Relaxed structures from a DFT study of the reaction 2 Bi (top layer) → Bi2(g) + a dimer vacancy (desorption of a group V dimer) at the two atoms of one dimer (bare Bi and bare Bi) on clean Si(001)-2×1, with its top layer of Bi

They can include metastable forms and reference structures, such as a clean host or a free molecule. Learned potentials proposed many of the starting structures, and made any amorphous part.

A slab (Bi16H32Si96), relaxed in r2SCAN+rVV10 with the first 64 atoms held:
144
Lattice="15.3748 0 0 0 15.3748 0 0 0 22.5" pbc="T T F"
H 1.922 0.789 6
H 5.766 0.789 6
H 9.609 0.789 6
H 13.453 0.789 6
H 1.922 3.055 6
H 5.766 3.055 6
H 9.609 3.055 6
H 13.453 3.055 6
H 1.922 4.633 6
H 5.766 4.633 6
H 9.609 4.633 6
H 13.453 4.633 6
H 1.922 6.899 6
H 5.766 6.899 6
H 9.609 6.899 6
H 13.453 6.899 6
H 1.922 8.476 6
H 5.766 8.476 6
H 9.609 8.476 6
H 13.453 8.476 6
H 1.922 10.742 6
H 5.766 10.742 6
H 9.609 10.742 6
H 13.453 10.742 6
H 1.922 12.32 6
H 5.766 12.32 6
H 9.609 12.32 6
H 13.453 12.32 6
H 1.922 14.586 6
H 5.766 14.586 6
H 9.609 14.586 6
H 13.453 14.586 6
Si 1.922 1.922 6.968
Si 5.766 1.922 6.968
Si 9.609 1.922 6.968
Si 13.453 1.922 6.968
Si 1.922 5.766 6.968
Si 5.766 5.766 6.968
Si 9.609 5.766 6.968
Si 13.453 5.766 6.968
Si 1.922 9.609 6.968
Si 5.766 9.609 6.968
Si 9.609 9.609 6.968
Si 13.453 9.609 6.968
Si 1.922 13.453 6.968
Si 5.766 13.453 6.968
Si 9.609 13.453 6.968
Si 13.453 13.453 6.968
Si 0 1.922 8.327
Si 3.844 1.922 8.327
Si 7.687 1.922 8.327
Si 11.531 1.922 8.327
Si 0 5.766 8.327
Si 3.844 5.766 8.327
Si 7.687 5.766 8.327
Si 11.531 5.766 8.327
Si 0 9.609 8.327
Si 3.844 9.609 8.327
Si 7.687 9.609 8.327
Si 11.531 9.609 8.327
Si 0 13.453 8.327
Si 3.844 13.453 8.327
Si 7.687 13.453 8.327
Si 11.531 13.453 8.327
Si 3.864 0 9.684
Si 7.666 0 9.684
Si 11.551 0 9.684
Si 15.354 0 9.684
Si 3.865 3.844 9.684
Si 7.668 3.844 9.684
Si 11.552 3.844 9.684
Si 15.355 3.844 9.684
Si 3.863 7.687 9.684
Si 7.666 7.687 9.684
Si 11.551 7.687 9.684
Si 15.354 7.687 9.684
Si 3.865 11.531 9.684
Si 7.668 11.531 9.684
Si 11.552 11.531 9.684
Si 15.355 11.531 9.684
Si 1.921 0 10.989
Si 9.609 0 10.989
Si 1.923 3.843 10.99
Si 9.61 3.843 10.99
Si 1.921 7.687 10.99
Si 9.609 7.687 10.989
Si 1.922 11.531 10.99
Si 9.61 11.531 10.99
Si 5.765 0 11.095
Si 13.452 0 11.094
Si 5.767 3.844 11.095
Si 13.454 3.844 11.095
Si 5.765 7.687 11.095
Si 13.452 7.688 11.095
Si 5.767 11.531 11.095
Si 13.454 11.531 11.095
Si 1.922 1.921 12.323
Si 9.609 1.921 12.323
Si 1.922 5.765 12.323
Si 9.609 5.766 12.323
Si 1.922 9.609 12.323
Si 9.609 9.609 12.323
Si 1.922 13.453 12.323
Si 9.609 13.453 12.323
Si 5.766 1.922 12.485
Si 13.453 1.921 12.484
Si 5.766 5.765 12.484
Si 13.453 5.766 12.484
Si 5.766 9.609 12.484
Si 13.453 9.609 12.485
Si 5.766 13.453 12.485
Si 13.453 13.453 12.485
Si 0.079 1.922 13.739
Si 3.765 1.921 13.739
Si 7.767 1.922 13.739
Si 11.453 1.92 13.738
Si 0.079 5.767 13.739
Si 3.765 5.764 13.738
Si 7.766 5.767 13.739
Si 11.452 5.764 13.738
Si 0.079 9.61 13.739
Si 3.766 9.609 13.738
Si 7.766 9.609 13.739
Si 11.452 9.608 13.739
Si 0.079 13.455 13.739
Si 3.765 13.451 13.738
Si 7.766 13.455 13.739
Si 11.452 13.451 13.738
Bi 0.37 0.001 15.531
Bi 3.491 -0.002 15.531
Bi 8.058 0.001 15.532
Bi 11.178 -0.001 15.531
Bi 0.352 3.844 15.529
Bi 3.474 3.842 15.531
Bi 8.041 3.844 15.53
Bi 11.162 3.842 15.531
Bi 0.372 7.688 15.532
Bi 3.492 7.686 15.53
Bi 8.056 7.688 15.532
Bi 11.177 7.686 15.531
Bi 0.354 11.532 15.53
Bi 3.475 11.53 15.531
Bi 8.04 11.532 15.53
Bi 11.16 11.53 15.531

A slab (Bi16H32Si96), relaxed in r2SCAN+rVV10 with the first 64 atoms held:
144
Lattice="15.3748 0 0 0 15.3748 0 0 0 25" pbc="T T F"
H 1.922 0.789 6
H 5.766 0.789 6
H 9.609 0.789 6
H 13.453 0.789 6
H 1.922 3.055 6
H 5.766 3.055 6
H 9.609 3.055 6
H 13.453 3.055 6
H 1.922 4.633 6
H 5.766 4.633 6
H 9.609 4.633 6
H 13.453 4.633 6
H 1.922 6.899 6
H 5.766 6.899 6
H 9.609 6.899 6
H 13.453 6.899 6
H 1.922 8.476 6
H 5.766 8.476 6
H 9.609 8.476 6
H 13.453 8.476 6
H 1.922 10.742 6
H 5.766 10.742 6
H 9.609 10.742 6
H 13.453 10.742 6
H 1.922 12.32 6
H 5.766 12.32 6
H 9.609 12.32 6
H 13.453 12.32 6
H 1.922 14.586 6
H 5.766 14.586 6
H 9.609 14.586 6
H 13.453 14.586 6
Si 1.922 1.922 6.968
Si 5.766 1.922 6.968
Si 9.609 1.922 6.968
Si 13.453 1.922 6.968
Si 1.922 5.766 6.968
Si 5.766 5.766 6.968
Si 9.609 5.766 6.968
Si 13.453 5.766 6.968
Si 1.922 9.609 6.968
Si 5.766 9.609 6.968
Si 9.609 9.609 6.968
Si 13.453 9.609 6.968
Si 1.922 13.453 6.968
Si 5.766 13.453 6.968
Si 9.609 13.453 6.968
Si 13.453 13.453 6.968
Si 0 1.922 8.327
Si 3.844 1.922 8.327
Si 7.687 1.922 8.327
Si 11.531 1.922 8.327
Si 0 5.766 8.327
Si 3.844 5.766 8.327
Si 7.687 5.766 8.327
Si 11.531 5.766 8.327
Si 0 9.609 8.327
Si 3.844 9.609 8.327
Si 7.687 9.609 8.327
Si 11.531 9.609 8.327
Si 0 13.453 8.327
Si 3.844 13.453 8.327
Si 7.687 13.453 8.327
Si 11.531 13.453 8.327
Si 3.865 0 9.683
Si 7.665 0 9.684
Si 11.552 0.001 9.683
Si 15.353 0 9.684
Si 3.866 3.845 9.683
Si 7.666 3.843 9.684
Si 11.553 3.844 9.684
Si 15.354 3.844 9.684
Si 3.864 7.688 9.684
Si 7.665 7.687 9.684
Si 11.552 7.688 9.683
Si 15.354 7.688 9.684
Si 3.867 11.531 9.683
Si 7.667 11.53 9.684
Si 11.553 11.532 9.684
Si 15.355 11.531 9.684
Si 1.922 -0.001 10.985
Si 9.608 0 10.986
Si 1.923 3.844 10.987
Si 9.61 3.843 10.986
Si 1.922 7.688 10.985
Si 9.609 7.687 10.986
Si 1.922 11.532 10.986
Si 9.609 11.531 10.987
Si 5.765 0 11.097
Si 13.452 0 11.095
Si 5.767 3.843 11.096
Si 13.454 3.843 11.096
Si 5.764 7.686 11.097
Si 13.452 7.688 11.095
Si 5.766 11.531 11.096
Si 13.454 11.533 11.097
Si 1.921 1.921 12.318
Si 9.61 1.922 12.319
Si 1.923 5.766 12.318
Si 9.611 5.766 12.318
Si 1.922 9.61 12.318
Si 9.609 9.608 12.318
Si 1.923 13.453 12.319
Si 9.61 13.453 12.319
Si 5.765 1.922 12.487
Si 13.454 1.921 12.485
Si 5.765 5.764 12.487
Si 13.453 5.765 12.485
Si 5.765 9.609 12.486
Si 13.454 9.609 12.485
Si 5.766 13.452 12.486
Si 13.453 13.454 12.486
Si 0.081 1.922 13.737
Si 3.76 1.919 13.739
Si 7.77 1.923 13.738
Si 11.449 1.922 13.736
Si 0.082 5.767 13.735
Si 3.761 5.764 13.738
Si 7.77 5.767 13.737
Si 11.45 5.764 13.737
Si 0.082 9.608 13.736
Si 3.762 9.607 13.737
Si 7.769 9.611 13.737
Si 11.449 9.609 13.736
Si 3.762 13.449 13.738
Si 0.083 13.453 13.738
Si 7.769 13.454 13.737
Si 11.449 13.452 13.737
Bi 0.368 0 15.533
Bi 8.053 0 15.531
Bi 11.168 0 15.529
Bi 0.354 3.844 15.529
Bi 3.472 3.842 15.531
Bi 8.054 3.846 15.531
Bi 11.17 3.843 15.53
Bi 0.367 7.688 15.531
Bi 3.482 7.686 15.531
Bi 8.053 7.688 15.53
Bi 11.17 7.686 15.529
Bi 0.365 11.53 15.531
Bi 3.483 11.527 15.533
Bi 8.047 11.532 15.531
Bi 11.161 11.53 15.53
Bi 3.485 15.371 15.531

A slab (Bi14H32Si96), relaxed in r2SCAN+rVV10 with the first 64 atoms held:
142
Lattice="15.3748 0 0 0 15.3748 0 0 0 25" pbc="T T F"
H 1.922 0.789 6
H 5.766 0.789 6
H 9.609 0.789 6
H 13.453 0.789 6
H 1.922 3.055 6
H 5.766 3.055 6
H 9.609 3.055 6
H 13.453 3.055 6
H 1.922 4.633 6
H 5.766 4.633 6
H 9.609 4.633 6
H 13.453 4.633 6
H 1.922 6.899 6
H 5.766 6.899 6
H 9.609 6.899 6
H 13.453 6.899 6
H 1.922 8.476 6
H 5.766 8.476 6
H 9.609 8.476 6
H 13.453 8.476 6
H 1.922 10.742 6
H 5.766 10.742 6
H 9.609 10.742 6
H 13.453 10.742 6
H 1.922 12.32 6
H 5.766 12.32 6
H 9.609 12.32 6
H 13.453 12.32 6
H 1.922 14.586 6
H 5.766 14.586 6
H 9.609 14.586 6
H 13.453 14.586 6
Si 1.922 1.922 6.968
Si 5.766 1.922 6.968
Si 9.609 1.922 6.968
Si 13.453 1.922 6.968
Si 1.922 5.766 6.968
Si 5.766 5.766 6.968
Si 9.609 5.766 6.968
Si 13.453 5.766 6.968
Si 1.922 9.609 6.968
Si 5.766 9.609 6.968
Si 9.609 9.609 6.968
Si 13.453 9.609 6.968
Si 1.922 13.453 6.968
Si 5.766 13.453 6.968
Si 9.609 13.453 6.968
Si 13.453 13.453 6.968
Si 0 1.922 8.327
Si 3.844 1.922 8.327
Si 7.687 1.922 8.327
Si 11.531 1.922 8.327
Si 0 5.766 8.327
Si 3.844 5.766 8.327
Si 7.687 5.766 8.327
Si 11.531 5.766 8.327
Si 0 9.609 8.327
Si 3.844 9.609 8.327
Si 7.687 9.609 8.327
Si 11.531 9.609 8.327
Si 0 13.453 8.327
Si 3.844 13.453 8.327
Si 7.687 13.453 8.327
Si 11.531 13.453 8.327
Si 0.02 7.687 9.641
Si 3.823 7.687 9.641
Si 7.622 7.687 9.631
Si 11.595 7.687 9.631
Si 3.881 0 9.7
Si 7.684 0 9.712
Si 11.533 0 9.711
Si 15.338 0 9.699
Si 3.876 3.85 9.692
Si 15.344 3.85 9.692
Si 7.685 3.855 9.703
Si 11.536 3.855 9.704
Si 3.875 11.525 9.691
Si 7.685 11.52 9.703
Si 11.536 11.52 9.704
Si 15.344 11.525 9.692
Si 9.608 7.687 10.81
Si 1.921 0 10.986
Si 1.922 3.844 10.983
Si 1.921 7.687 10.984
Si 5.699 7.688 11.008
Si 13.518 7.687 11.006
Si 1.923 11.531 10.983
Si 5.79 0 11.135
Si 9.609 0 11.076
Si 13.427 0 11.133
Si 5.785 3.865 11.112
Si 9.61 3.898 11.061
Si 13.435 3.864 11.113
Si 5.785 11.51 11.112
Si 9.61 11.477 11.061
Si 13.435 11.51 11.113
Si 1.922 1.923 12.318
Si 1.922 5.765 12.313
Si 9.609 5.931 12.292
Si 9.61 9.444 12.292
Si 1.922 9.609 12.313
Si 1.922 13.452 12.318
Si 9.609 1.974 12.397
Si 5.769 5.836 12.447
Si 13.45 5.837 12.447
Si 5.769 9.54 12.447
Si 13.451 9.537 12.447
Si 9.609 13.401 12.397
Si 13.434 1.949 12.515
Si 5.785 1.951 12.516
Si 5.785 13.424 12.516
Si 13.434 13.425 12.515
Si 7.741 6.391 13.649
Si 11.479 6.392 13.648
Si 7.741 8.983 13.648
Si 11.478 8.983 13.649
Si 0.082 1.927 13.738
Si 3.762 1.929 13.738
Si 0.073 5.784 13.718
Si 3.771 5.78 13.718
Si 0.073 9.591 13.718
Si 3.772 9.594 13.719
Si 0.082 13.449 13.738
Si 3.762 13.445 13.738
Si 7.765 2.093 13.82
Si 11.454 2.092 13.819
Si 7.765 13.281 13.82
Si 11.454 13.284 13.819
Bi 0.37 0 15.53
Bi 3.485 0 15.527
Bi 0.357 3.861 15.515
Bi 3.473 3.86 15.519
Bi 8.064 4.319 15.471
Bi 11.161 4.32 15.471
Bi 0.385 7.688 15.526
Bi 3.472 7.687 15.523
Bi 8.062 11.054 15.472
Bi 11.16 11.056 15.471
Bi 0.357 11.514 15.515
Bi 3.472 11.513 15.519
Bi 8.06 -0.001 15.563
Bi 11.161 0.001 15.563
